Relaxed point defects in TaZn2AgNa2O6 (C2/m)

Each is one defect in a periodic cell, named by the atoms that it adds and removes. Nearby atoms may have rearranged, and its site needn't be the most stable one. Unless it was free, the lattice is the bulk crystal's, which may come from another functional.

Na in place of one Ta atom (Ag8Na17O48Ta7Zn16, charge -4), relaxed in r2SCAN:
96
Lattice="-10.8109 0 0.0538 1.8344 9.2361 -5.5163 1.8344 -9.2361 -5.5163" pbc="T T T"
O -0.96 -1.505 -9.9
O -3.369 -0.001 -9.861
O -0.953 1.502 -9.905
O -6.182 -1.73 -9.77
O 1.736 -0.005 -9.815
O -6.179 1.725 -9.775
Na 2.779 -1.551 -8.381
Ag -5.482 -0.001 -8.369
Na 2.78 1.543 -8.381
Na 0.036 -2.973 -8.266
Na -2.685 -1.593 -8.265
Ag 0.015 -0.002 -8.267
Na -2.685 1.592 -8.267
Na 0.036 2.969 -8.267
Na -5.332 -3.067 -8.208
Na -5.332 3.062 -8.211
O -7.044 -6.032 -6.642
O -1.712 -6.033 -6.619
O -4.58 -4.598 -6.579
O 0.789 -4.548 -6.591
O -7.061 -3.106 -6.594
O -1.698 -3.097 -6.595
O -4.367 -1.458 -6.623
O 1.044 -1.482 -6.628
O -1.886 -0.001 -6.58
O -4.368 1.456 -6.622
O 1.044 1.479 -6.628
O -7.06 3.102 -6.596
O -1.698 3.094 -6.596
O 0.789 4.542 -6.591
O -4.581 4.593 -6.581
O -7.045 6.027 -6.642
O -1.708 6.035 -6.615
O -7.289 -0.002 -6.545
Zn -6.43 -7.809 -5.453
Zn -0.714 -7.812 -5.542
Zn 1.826 -6.307 -5.52
Zn -3.572 -6.162 -5.491
Ta -6.287 -4.636 -5.48
Ta -0.856 -4.635 -5.502
Zn -3.572 -3.09 -5.49
Zn 1.835 -3.083 -5.518
Zn -6.265 -1.533 -5.508
Zn -0.874 -1.533 -5.48
Ta -3.571 -0.002 -5.494
Ta 1.836 -0.002 -5.52
Zn -6.266 1.529 -5.508
Zn -0.874 1.529 -5.479
Zn -3.571 3.085 -5.491
Zn 1.836 3.078 -5.518
Ta -6.285 4.63 -5.481
Ta -0.854 4.631 -5.5
Zn -3.571 6.155 -5.491
Zn 1.838 6.298 -5.524
Zn -0.706 7.803 -5.545
Ta -3.572 9.231 -5.486
Zn -6.432 7.805 -5.443
O -5.43 -6.032 -4.363
O -2.556 -4.6 -4.4
O -7.924 -4.543 -4.387
O -5.44 -3.094 -4.389
O -0.079 -3.105 -4.39
O -8.185 -1.481 -4.358
O -2.775 -1.46 -4.364
O -5.255 -0.002 -4.406
O 0.148 -0.002 -4.443
O -8.184 1.477 -4.358
O -2.775 1.457 -4.364
O -5.442 3.092 -4.388
O -0.08 3.102 -4.388
O -7.925 4.539 -4.389
O -2.557 4.595 -4.402
O -5.431 6.032 -4.366
O -0.093 -6.034 -4.344
O -0.095 6.029 -4.342
Ag 0.917 -4.621 -2.762
Na -1.81 -3.068 -2.78
Na -1.813 3.061 -2.778
Ag 0.918 4.617 -2.76
Ag -4.488 -4.616 -2.732
Na -7.175 -2.97 -2.718
Na -4.456 -1.59 -2.715
Ag -7.15 -0.002 -2.718
Na -4.458 1.589 -2.715
Na -7.175 2.968 -2.718
Ag -4.49 4.618 -2.734
Na -9.917 -1.549 -2.607
Ag -1.658 -0.003 -2.623
Na -9.92 1.544 -2.606
O -0.958 -1.73 -1.221
O -8.879 -0.006 -1.173
O -0.965 1.721 -1.219
O -6.187 -1.505 -1.077
O -3.776 -0.001 -1.117
O -6.195 1.501 -1.072
Na -0.001 -0.003 -0.004

Na in place of one Ta atom (Ag8Na17O48Ta7Zn16, charge -3, atomic moments summing to 1 μB), relaxed in r2SCAN:
96
Lattice="-10.8109 0 0.0538 1.8344 9.2361 -5.5163 1.8344 -9.2361 -5.5163" pbc="T T T"
O -0.955 -1.5 -9.898
O -3.375 -0.002 -9.862
O -0.951 1.496 -9.902
O -6.182 -1.688 -9.77
O 1.72 -0.004 -9.799
O -6.179 1.683 -9.771
Na 2.772 -1.553 -8.372
Ag -5.456 -0.002 -8.355
Na 2.774 1.548 -8.372
Na 0.044 -2.981 -8.266
Na -2.674 -1.602 -8.267
Ag 0.015 -0.002 -8.266
Na -2.673 1.599 -8.269
Na 0.043 2.979 -8.266
Na -5.339 -3.07 -8.215
Na -5.337 3.066 -8.216
O -7.059 -6.044 -6.633
O -1.708 -6.039 -6.617
O -4.584 -4.601 -6.579
O 0.798 -4.572 -6.585
O -7.066 -3.112 -6.593
O -1.696 -3.1 -6.591
O 1.047 -1.479 -6.632
O -4.373 -1.45 -6.634
O -1.885 -0.002 -6.578
O -4.372 1.447 -6.633
O 1.046 1.476 -6.632
O -7.065 3.108 -6.593
O -1.696 3.096 -6.591
O -4.584 4.597 -6.579
O 0.797 4.566 -6.585
O -7.06 6.039 -6.634
O -1.706 6.038 -6.614
O -7.285 -0.002 -6.546
Zn -6.416 -7.808 -5.462
Zn -0.727 -7.81 -5.532
Zn 1.831 -6.302 -5.522
Zn -3.572 -6.163 -5.491
Ta -6.286 -4.639 -5.481
Ta -0.856 -4.639 -5.501
Zn -3.571 -3.096 -5.49
Zn 1.835 -3.089 -5.519
Zn -6.276 -1.538 -5.5
Zn -0.864 -1.537 -5.487
Ta -3.571 -0.002 -5.493
Ta 1.835 -0.002 -5.52
Zn -6.276 1.532 -5.5
Zn -0.865 1.533 -5.487
Zn -3.57 3.092 -5.49
Zn 1.836 3.084 -5.518
Ta -6.285 4.634 -5.482
Ta -0.855 4.635 -5.499
Zn -3.571 6.157 -5.49
Zn 1.837 6.293 -5.523
Zn -6.418 7.803 -5.457
Zn -0.723 7.802 -5.535
Ta -3.571 9.232 -5.489
O -5.433 -6.037 -4.365
O -0.08 -6.047 -4.353
O -7.935 -4.567 -4.395
O -2.553 -4.602 -4.401
O -5.443 -3.097 -4.393
O -0.074 -3.112 -4.391
O -8.187 -1.478 -4.353
O -2.768 -1.45 -4.35
O -5.257 -0.002 -4.406
O 0.143 -0.002 -4.442
O -8.187 1.474 -4.354
O -5.445 3.094 -4.393
O -0.076 3.107 -4.391
O -7.935 4.563 -4.396
O -2.554 4.598 -4.402
O -5.435 6.036 -4.367
O -0.081 6.041 -4.351
O -2.768 1.446 -4.35
Ag 0.919 -4.622 -2.763
Na -1.803 -3.072 -2.769
Na -1.804 3.066 -2.767
Ag 0.918 4.617 -2.761
Ag -4.488 -4.617 -2.732
Na -7.183 -2.98 -2.718
Na -4.469 -1.601 -2.715
Ag -7.152 -0.001 -2.72
Na -4.471 1.598 -2.714
Na -7.183 2.978 -2.719
Ag -4.49 4.617 -2.733
Na -9.913 -1.55 -2.615
Ag -1.685 -0.003 -2.634
Na -9.913 1.547 -2.616
O -0.959 -1.687 -1.221
O -8.862 -0.004 -1.191
O -0.962 1.678 -1.22
O -6.19 -1.501 -1.081
O -3.77 -0.002 -1.121
O -6.195 1.496 -1.079
Na -0.001 -0.003 -0.004

Ag in place of one O atom (Ag9Na16O47Ta8Zn16, charge +1), loosely relaxed in r2SCAN:
96
Lattice="-10.8109 0 0.0538 1.8344 9.2361 -5.5163 1.8344 -9.2361 -5.5163" pbc="T T T"
O 1.975 -0.015 -10.029
O -6.405 -1.553 -9.891
O -0.947 -1.522 -9.912
O -3.375 -0.045 -9.888
O -0.914 1.44 -9.87
Ag -5.522 0.376 -8.517
Na 0.015 -3.027 -8.255
Na -2.693 -1.596 -8.269
Na 2.716 -1.582 -8.28
Ag -2.663 -4.589 -8.22
Na -5.362 -2.932 -8.214
Ag -0.053 -0.055 -8.216
Na -2.642 1.579 -8.237
Na 0.018 2.988 -8.214
Ag -7.961 4.453 -8.212
Na 2.493 1.417 -8.081
Na -5.064 3.177 -7.965
O 0.732 -4.563 -6.677
O -4.438 -1.412 -6.681
O -6.969 -6.12 -6.631
O -1.669 -6.146 -6.589
Zn 1.939 -5.984 -6.569
O -4.563 -4.578 -6.561
O -7.128 -3.199 -6.606
O -1.707 -3.167 -6.573
O 1.004 -1.49 -6.628
O -1.897 -0.03 -6.582
O -4.36 1.49 -6.595
O -1.672 3.126 -6.585
O -7.095 6.049 -6.574
O -1.673 6.054 -6.626
O -7.335 -0.058 -6.532
O 0.947 1.442 -6.519
O -7.057 3.123 -6.506
O 0.834 4.561 -6.549
O -4.553 4.679 -6.472
Zn -6.267 -1.515 -5.551
Ta 1.798 9.038 -5.605
Ta -3.579 -9.222 -5.488
Zn -0.868 -7.726 -5.486
Zn -3.553 -6.151 -5.51
Zn -3.546 -3.066 -5.547
Zn 1.835 -3.139 -5.515
Zn -0.882 -1.566 -5.497
Ta -3.597 -0.03 -5.533
Zn -6.265 1.5 -5.527
Zn -0.879 1.489 -5.471
Zn -8.949 3.033 -5.451
Ta -0.866 4.577 -5.467
Zn -8.938 6.042 -5.525
Zn -3.524 6.146 -5.508
Zn -6.222 7.685 -5.518
Zn -0.964 7.672 -5.468
Zn -6.296 -7.739 -5.382
Ta -0.886 -4.668 -5.423
Ta -6.216 -4.579 -5.423
Ta -8.996 -0.08 -5.392
Zn -3.548 3.071 -5.435
Ta -6.237 4.622 -5.375
O -5.391 -6.055 -4.352
O -2.555 -4.635 -4.381
O -0.032 -3.202 -4.38
O -5.466 -3.062 -4.403
O -2.789 -1.506 -4.406
O 0.145 -0.09 -4.362
O -5.252 0.015 -4.405
O -2.746 1.454 -4.385
O -2.534 4.61 -4.381
O -0.091 6.128 -4.428
O -0.138 -6.129 -4.332
O -7.872 -4.595 -4.347
O -8.199 -1.546 -4.324
O -8.165 1.425 -4.336
O -5.424 3.135 -4.32
O -0.073 3.14 -4.298
O -7.922 4.576 -4.329
O -5.526 6.138 -4.316
Ag -8.558 -6.876 -4.234
Ag -9.735 4.763 -2.871
Ag -4.403 -4.576 -2.758
Na -9.83 1.446 -2.774
Na -1.957 3.005 -2.84
Na -7.178 -3.001 -2.688
Na -1.784 -3.042 -2.743
Na -9.881 -1.736 -2.735
Na -4.481 -1.593 -2.744
Ag -7.12 -0.015 -2.749
Ag -1.835 0.026 -2.746
Na -4.502 1.578 -2.735
Na -7.152 2.99 -2.694
O -0.8 -1.543 -1.219
O -6.227 -1.472 -1.101
O -3.73 -0.029 -1.07
O -0.7 1.47 -1.128
O -9.121 -0.018 -0.981
O -6.223 1.487 -1.047

Ag in place of one O atom (Ag9Na16O47Ta8Zn16, charge +3), loosely relaxed in r2SCAN:
96
Lattice="-10.8109 0 0.0538 1.8344 9.2361 -5.5163 1.8344 -9.2361 -5.5163" pbc="T T T"
Ta -1.673 -0.001 -10.995
O 2.028 -0.001 -10.004
O -0.914 -1.516 -9.918
O -3.342 0.012 -9.937
O -0.893 1.461 -9.898
O -6.29 -1.143 -9.669
Ag -6.433 2.175 -9.646
Ag -2.613 -4.578 -8.251
Na 0.019 -3.01 -8.276
Na -2.692 -1.598 -8.263
Na 2.693 -1.594 -8.252
Na -2.655 1.584 -8.263
Na -0.005 2.986 -8.26
Ag -7.88 4.338 -8.264
Na -5.417 -2.966 -8.188
Ag -0.089 -0.042 -8.205
Ag -5.397 0.138 -8.211
Na 2.429 1.415 -8.127
Na -5.006 3.233 -7.867
O -6.993 -6.156 -6.672
O 0.704 -4.545 -6.723
O -4.473 1.391 -6.692
O -1.64 -6.142 -6.635
O -7.143 -3.206 -6.562
O -1.711 -3.147 -6.587
O -4.461 -1.477 -6.626
O 0.968 -1.48 -6.607
O -1.934 -0.018 -6.57
O -1.761 3.15 -6.613
O 0.787 4.492 -6.649
O -1.654 6.08 -6.64
O -4.596 -4.632 -6.528
O -7.387 -0.028 -6.516
O 0.906 1.422 -6.531
O -7.07 3.158 -6.499
O -7.12 6.117 -6.532
O -4.569 4.726 -6.419
Zn 1.941 -5.897 -6.304
Zn -6.07 -7.715 -5.652
Zn 1.828 5.921 -5.7
Ta 1.773 9.004 -5.65
Zn -3.47 -6.159 -5.598
Zn -3.52 -3.083 -5.596
Zn -3.472 6.169 -5.581
Zn -0.837 -7.711 -5.492
Zn 1.804 -3.101 -5.537
Zn -0.88 -1.566 -5.522
Zn -6.319 -1.519 -5.485
Ta -3.601 -0.047 -5.48
Zn -6.31 1.521 -5.481
Zn -0.911 1.505 -5.509
Zn 1.84 3.019 -5.536
Ta -0.876 4.562 -5.506
Zn -6.186 7.733 -5.49
Zn -0.934 7.66 -5.462
Ta -0.867 -4.66 -5.448
Ta -6.216 -4.591 -5.427
Ta 1.781 -0.054 -5.425
Zn -3.566 3.141 -5.38
Ta -6.262 4.683 -5.332
O -8.026 -4.755 -4.497
O 0.022 6.121 -4.508
O -0.129 -6.13 -4.37
O -2.581 -4.641 -4.448
O -0.04 -3.216 -4.38
O -2.815 -1.499 -4.387
O -5.277 0.007 -4.404
O -2.825 1.495 -4.432
O -0.093 3.127 -4.367
O -2.507 4.656 -4.385
O -5.602 -6.162 -4.33
O -5.557 -3.154 -4.31
O -8.197 -1.548 -4.333
O 0.105 -0.073 -4.319
O -8.193 1.449 -4.328
O -5.451 3.152 -4.334
O -7.981 4.62 -4.345
O -5.587 6.169 -4.258
Ag -4.36 -4.605 -2.821
Na -1.792 -3.068 -2.783
Na -9.867 -1.771 -2.767
Ag -7.146 -0.027 -2.757
Na -4.487 1.589 -2.751
Na -1.882 3.045 -2.826
Ag -9.803 4.706 -2.833
Na -7.217 -2.995 -2.653
Na -4.494 -1.614 -2.74
Ag -1.812 0.045 -2.75
Na -9.852 1.539 -2.74
Na -7.165 3.004 -2.74
O -0.714 -1.631 -1.207
O -6.204 -1.449 -1.102
O -3.645 -0.032 -1.082
O -6.129 1.492 -1.116
O -0.621 1.503 -0.961
O -9.101 0.058 -0.907

Ag in place of one O atom (Ag9Na16O47Ta8Zn16, charge -1), loosely relaxed in r2SCAN:
96
Lattice="-10.8109 0 0.0538 1.8344 9.2361 -5.5163 1.8344 -9.2361 -5.5163" pbc="T T T"
Ta -7.133 -0.001 -10.95
O 1.863 -0.003 -10.039
O -6.473 -1.458 -9.857
O -1.051 -1.443 -9.908
O -6.479 1.449 -9.85
O -1.044 1.442 -9.909
Ag -3.936 0.015 -9.377
Na 2.62 -1.643 -8.327
Ag 0.066 -0.002 -8.274
Na 2.618 1.641 -8.325
Ag -2.712 -4.679 -8.152
Ag -7.955 -4.582 -8.222
Na 0.064 -3.074 -8.236
Na -5.348 -2.917 -8.233
Na -5.346 2.914 -8.233
Na 0.066 3.075 -8.235
Ag -7.958 4.581 -8.227
Na -2.524 -1.847 -8.128
Na -2.512 1.849 -8.123
Ag -2.708 4.683 -8.15
Ag -5.764 -0.005 -7.651
O -7.703 -0.001 -6.819
O -1.91 -0.002 -6.695
O -7.057 -6.177 -6.584
O -1.655 -6.137 -6.579
O -4.634 -4.69 -6.587
O 0.852 -4.669 -6.564
O -7.083 -3.153 -6.561
O -1.575 -3.234 -6.624
O 0.881 -1.544 -6.571
O 0.882 1.543 -6.569
O -7.082 3.149 -6.562
O -1.573 3.231 -6.618
O -4.633 4.69 -6.585
O 0.849 4.668 -6.563
O -1.661 6.135 -6.578
O -7.064 6.167 -6.591
O -4.251 -1.783 -6.483
O -4.252 1.781 -6.484
Zn -6.146 -7.787 -5.84
Ta -3.638 0 -5.8
Zn -6.157 7.769 -5.809
Zn -0.783 -7.688 -5.593
Ta 1.751 -0.002 -5.56
Zn -0.782 7.686 -5.599
Zn -8.933 -6.193 -5.497
Zn -3.523 -6.148 -5.52
Ta -0.806 -4.619 -5.46
Zn -8.931 -3.104 -5.506
Zn -8.933 3.101 -5.505
Ta -0.807 4.618 -5.455
Zn -3.526 6.148 -5.518
Zn -8.935 6.189 -5.502
Ta -6.225 -4.691 -5.44
Zn -6.243 -1.619 -5.435
Zn -0.931 -1.535 -5.444
Zn -0.929 1.532 -5.443
Zn -6.244 1.617 -5.433
Ta -6.229 4.685 -5.445
Zn -3.525 -3.143 -5.305
Zn -3.523 3.141 -5.307
O -5.291 0 -4.556
O -7.957 -4.662 -4.407
O -2.546 -4.639 -4.394
O -8.144 -1.462 -4.417
O -2.716 -1.428 -4.435
O 0.118 0 -4.419
O -2.714 1.427 -4.435
O -8.141 1.459 -4.416
O -2.547 4.637 -4.391
O -7.957 4.655 -4.406
O -5.423 -6.068 -4.322
O -0.102 -6.122 -4.344
O -5.497 -3.188 -4.315
O -0.054 -3.183 -4.325
O -5.494 3.193 -4.314
O -0.053 3.184 -4.319
O -5.436 6.082 -4.335
O -0.104 6.123 -4.344
Na -7.211 -3.052 -2.765
Na -4.438 -1.56 -2.842
Na 0.862 -1.594 -2.806
Ag -7.126 -0.002 -2.827
Ag -1.785 -0.001 -2.79
Na -4.432 1.563 -2.841
Na 0.861 1.592 -2.806
Na -7.208 3.051 -2.766
Na -1.777 -3.011 -2.717
Na -1.774 3.009 -2.714
O -6.155 -1.492 -1.203
O -0.84 -1.501 -1.154
O -9.263 -0.004 -1.178
O -3.738 -0.003 -1.166
O -6.14 1.498 -1.212
O -0.837 1.499 -1.151
Ta -5.298 -0.001 -0.069

Ag in place of one O atom (Ag9Na16O47Ta8Zn16, charge +2, atomic moments summing to 0.7 μB), loosely relaxed in r2SCAN:
96
Lattice="-10.8109 0 0.0538 1.8344 9.2361 -5.5163 1.8344 -9.2361 -5.5163" pbc="T T T"
Ta -1.719 0.003 -10.991
O 2.011 -0.011 -10.019
O -0.941 -1.512 -9.895
O -3.383 -0.01 -9.895
O -0.916 1.449 -9.874
O -6.344 -1.412 -9.82
Ag -5.462 0.219 -8.354
Na 0.013 -3.026 -8.26
Na 2.712 -1.595 -8.272
Ag -2.657 -4.593 -8.219
Na -5.366 -2.953 -8.205
Na -2.697 -1.598 -8.25
Ag -0.081 -0.051 -8.2
Na -2.65 1.583 -8.238
Na 0.003 2.986 -8.231
Ag -7.923 4.398 -8.246
Na 2.456 1.414 -8.112
Na -5.034 3.187 -7.948
O 0.714 -4.551 -6.687
O -4.456 -1.423 -6.657
O -6.986 -6.135 -6.646
O -1.669 -6.137 -6.602
O -4.576 -4.599 -6.555
O -7.139 -3.216 -6.594
O -1.717 -3.155 -6.565
O 0.992 -1.485 -6.622
O -1.912 -0.021 -6.564
O -4.401 1.467 -6.621
O -1.708 3.136 -6.601
O 0.814 4.531 -6.591
O -1.669 6.074 -6.625
Zn 1.932 -5.946 -6.49
O -7.35 -0.038 -6.542
O 0.926 1.432 -6.527
O -7.069 3.144 -6.514
O -4.569 4.694 -6.475
O -7.108 6.093 -6.547
Zn 1.85 6.006 -5.601
Ta 1.778 9.004 -5.646
Zn -6.156 -7.719 -5.535
Zn -0.859 -7.721 -5.491
Zn -3.538 -6.156 -5.514
Zn -3.54 -3.071 -5.546
Zn 1.817 -3.126 -5.525
Zn -0.881 -1.567 -5.506
Zn -6.293 -1.51 -5.52
Ta -3.603 -0.033 -5.5
Zn -6.281 1.515 -5.501
Zn -0.894 1.498 -5.477
Zn -8.958 3.035 -5.481
Ta -0.877 4.574 -5.503
Zn -3.53 6.148 -5.501
Zn -6.221 7.71 -5.49
Ta -0.891 -4.668 -5.427
Ta -6.214 -4.573 -5.43
Ta 1.803 -0.066 -5.447
Zn -3.567 3.086 -5.428
Ta -6.246 4.647 -5.379
Zn -0.967 7.667 -5.444
O -0.029 6.133 -4.469
O -5.448 -6.107 -4.369
O -7.905 -4.662 -4.38
O -2.569 -4.636 -4.392
O -0.025 -3.213 -4.378
O -5.479 -3.097 -4.379
O -2.802 -1.499 -4.39
O -5.264 0.012 -4.395
O -2.779 1.474 -4.394
O -2.531 4.632 -4.392
O -0.146 -6.14 -4.347
O -8.174 -1.547 -4.345
O 0.145 -0.09 -4.343
O -8.172 1.441 -4.346
O -5.44 3.142 -4.339
O -0.093 3.141 -4.326
O -7.938 4.609 -4.339
O -5.514 6.14 -4.304
Ag -8.443 -6.953 -4.209
Ag -9.76 4.722 -2.87
Ag -4.395 -4.573 -2.776
Na -1.781 -3.052 -2.758
Na -9.857 -1.766 -2.765
Ag -7.136 -0.031 -2.754
Na -9.832 1.491 -2.771
Na -1.937 3.032 -2.84
Na -7.184 -3.009 -2.678
Na -4.482 -1.598 -2.725
Ag -1.816 0.049 -2.748
Na -4.503 1.586 -2.733
Na -7.154 3 -2.72
O -0.746 -1.585 -1.243
O -6.22 -1.462 -1.086
O -3.697 -0.032 -1.056
O -6.184 1.479 -1.079
O -0.682 1.485 -1.067
O -9.107 0.052 -0.937

Ag in place of one Zn atom (Ag9Na16O48Ta8Zn15, charge -1), loosely relaxed in r2SCAN:
96
Lattice="-10.8109 0 0.0538 1.8344 9.2361 -5.5163 1.8344 -9.2361 -5.5163" pbc="T T T"
O -6.34 -1.569 -9.908
O -0.939 -1.481 -9.889
O -3.425 -0.013 -9.936
O 1.993 0 -9.921
O -0.968 1.475 -9.881
O -6.252 1.274 -9.775
Na -0.013 -2.963 -8.279
Na 2.747 -1.625 -8.288
Ag 0.047 0.029 -8.265
Na -2.681 1.598 -8.257
Na 2.746 1.592 -8.283
Na -5.345 2.994 -8.254
Ag 2.687 -4.672 -8.218
Ag -2.64 -4.602 -8.235
Na -5.371 -3.057 -8.247
Na -2.672 -1.591 -8.245
Ag -5.346 -0.098 -8.203
Na -0.018 3.031 -8.222
O -6.867 -6.107 -6.681
O 0.653 -4.429 -6.699
O -1.673 -6.105 -6.618
O -4.559 -4.59 -6.575
O -7.1 -3.149 -6.611
O -1.76 -3.091 -6.561
O 1.02 -1.457 -6.633
O -4.386 -1.434 -6.608
O -7.301 -0.002 -6.551
O -1.899 0.019 -6.592
O -4.378 1.513 -6.596
O 1.028 1.498 -6.622
O -7.065 3.134 -6.616
O -1.685 3.146 -6.599
O -4.575 4.623 -6.581
O 0.8 4.603 -6.573
O -7.042 6.086 -6.625
O -1.676 6.093 -6.611
Zn -6.256 -7.727 -5.499
Zn -0.886 -7.723 -5.486
Zn -3.571 -6.123 -5.491
Ag 1.834 -6.117 -5.521
Ta -6.267 -4.629 -5.491
Ta -0.882 -4.629 -5.488
Zn -3.573 -3.078 -5.491
Zn 1.834 -3.081 -5.517
Zn -6.268 -1.535 -5.47
Zn -0.876 -1.535 -5.513
Ta -3.572 0.032 -5.491
Ta 1.835 0.006 -5.519
Zn -6.266 1.532 -5.488
Zn -0.876 1.533 -5.496
Zn -3.571 3.103 -5.493
Zn 1.833 3.095 -5.518
Ta -6.266 4.625 -5.508
Ta -0.877 4.627 -5.474
Zn 1.834 6.117 -5.521
Zn -3.572 6.151 -5.491
Zn -6.306 7.704 -5.458
Zn -0.835 7.705 -5.528
Ta -3.571 9.231 -5.49
Ta 1.834 9.223 -5.518
O -5.47 -6.108 -4.363
O -2.591 -4.589 -4.405
O -0.048 -3.151 -4.37
O -5.384 -3.091 -4.419
O -2.761 -1.434 -4.373
O -5.246 0.019 -4.388
O 0.155 -0.003 -4.433
O -8.171 1.497 -4.359
O -2.767 1.512 -4.387
O -5.458 3.145 -4.384
O -0.081 3.133 -4.366
O -7.946 4.603 -4.411
O -2.568 4.622 -4.402
O -5.469 6.091 -4.37
O -0.103 6.086 -4.355
O -0.276 -6.105 -4.302
O -7.798 -4.433 -4.284
O -8.165 -1.456 -4.349
Ag -9.83 -4.672 -2.765
Ag -1.796 -0.098 -2.78
Na -7.125 3.031 -2.761
Ag -4.505 -4.602 -2.745
Na -1.776 -3.056 -2.736
Na -7.133 -2.965 -2.705
Na -9.893 -1.628 -2.696
Na -4.473 -1.592 -2.737
Ag -7.188 0.028 -2.718
Na -9.891 1.589 -2.7
Na -4.462 1.6 -2.724
Na -1.801 2.994 -2.729
O -0.894 1.274 -1.206
O -0.806 -1.568 -1.076
O -6.207 -1.481 -1.095
O -9.14 0 -1.064
O -6.178 1.477 -1.099
O -3.723 -0.012 -1.048

Ag in place of one Ta atom (Ag9Na16O48Ta7Zn16, charge -4), relaxed in r2SCAN:
96
Lattice="-10.8109 0 0.0538 1.8344 9.2361 -5.5163 1.8344 -9.2361 -5.5163" pbc="T T T"
Ag 3.667 -0.002 -11.027
O -0.965 -1.511 -9.907
O -3.38 -0.002 -9.874
O -0.961 1.507 -9.908
O 1.635 -0.002 -9.75
O -6.133 -1.828 -9.749
O -6.124 1.82 -9.745
Na 2.768 -1.561 -8.384
Ag -5.519 -0.004 -8.4
Na 2.769 1.552 -8.38
Na 0.029 -2.959 -8.27
Na -2.7 -1.594 -8.275
Na -2.7 1.592 -8.276
Na 0.031 2.96 -8.268
Na -5.311 -3.092 -8.176
Ag -0.08 -0.001 -8.217
Na -5.309 3.088 -8.174
O -7.034 -6.04 -6.633
O -1.723 -6.017 -6.633
O -4.582 -4.598 -6.577
O 0.783 -4.524 -6.598
O -7.064 -3.115 -6.604
O -1.698 -3.081 -6.59
O -4.37 -1.451 -6.629
O 1.049 -1.478 -6.627
O -1.89 -0.003 -6.578
O -4.366 1.453 -6.624
O 1.051 1.476 -6.626
O -7.061 3.107 -6.601
O -1.695 3.076 -6.587
O 0.787 4.524 -6.59
O -4.58 4.595 -6.575
O -7.042 6.03 -6.633
O -1.724 6.009 -6.632
O -7.281 -0.003 -6.544
Zn -6.418 -7.805 -5.471
Zn -0.727 -7.798 -5.519
Zn 1.834 -6.267 -5.516
Zn -3.571 -6.154 -5.491
Ta -6.284 -4.633 -5.474
Ta -0.859 -4.632 -5.514
Zn -3.573 -3.084 -5.492
Zn 1.834 -3.071 -5.519
Zn -6.262 -1.536 -5.528
Zn -0.879 -1.535 -5.457
Ta -3.57 -0.002 -5.494
Ta 1.836 -0.002 -5.518
Zn -6.262 1.531 -5.526
Zn -0.876 1.532 -5.458
Zn -8.974 3.066 -5.463
Zn -3.568 3.08 -5.491
Ta -6.283 4.627 -5.471
Ta -0.857 4.628 -5.509
Zn -3.57 6.148 -5.494
Zn 1.832 6.26 -5.525
Zn -6.42 7.793 -5.466
Zn -0.72 7.799 -5.526
O -0.101 -6.035 -4.352
O -2.558 -4.598 -4.41
O -7.927 -4.526 -4.392
O -5.445 -3.077 -4.399
O -0.08 -3.114 -4.386
O -8.191 -1.478 -4.356
O -2.772 -1.459 -4.364
O -5.248 -0.001 -4.408
O 0.143 -0.001 -4.44
O -2.767 1.448 -4.359
O -8.19 1.472 -4.355
O -5.439 3.076 -4.396
O -0.077 3.112 -4.38
O -7.921 4.516 -4.383
O -2.558 4.593 -4.408
O -5.418 6.013 -4.351
O -0.106 6.036 -4.353
O -5.416 -6.01 -4.349
Ag 0.918 -4.62 -2.762
Na -1.832 -3.092 -2.813
Ag -7.062 -0.002 -2.766
Na -1.829 3.09 -2.806
Ag 0.918 4.617 -2.761
Ag -4.487 -4.616 -2.734
Na -7.173 -2.961 -2.717
Na -4.443 -1.593 -2.71
Na -4.441 1.59 -2.709
Na -7.169 2.954 -2.717
Ag -4.487 4.616 -2.734
Na -9.913 -1.558 -2.6
Ag -1.623 0.001 -2.589
Na -9.912 1.554 -2.593
O -1.011 -1.821 -1.245
O -8.784 -0.008 -1.236
O -1.01 1.817 -1.235
O -6.181 -1.51 -1.077
O -3.763 -0.002 -1.114
O -6.183 1.507 -1.075
Ta -5.403 -0.003 0.024
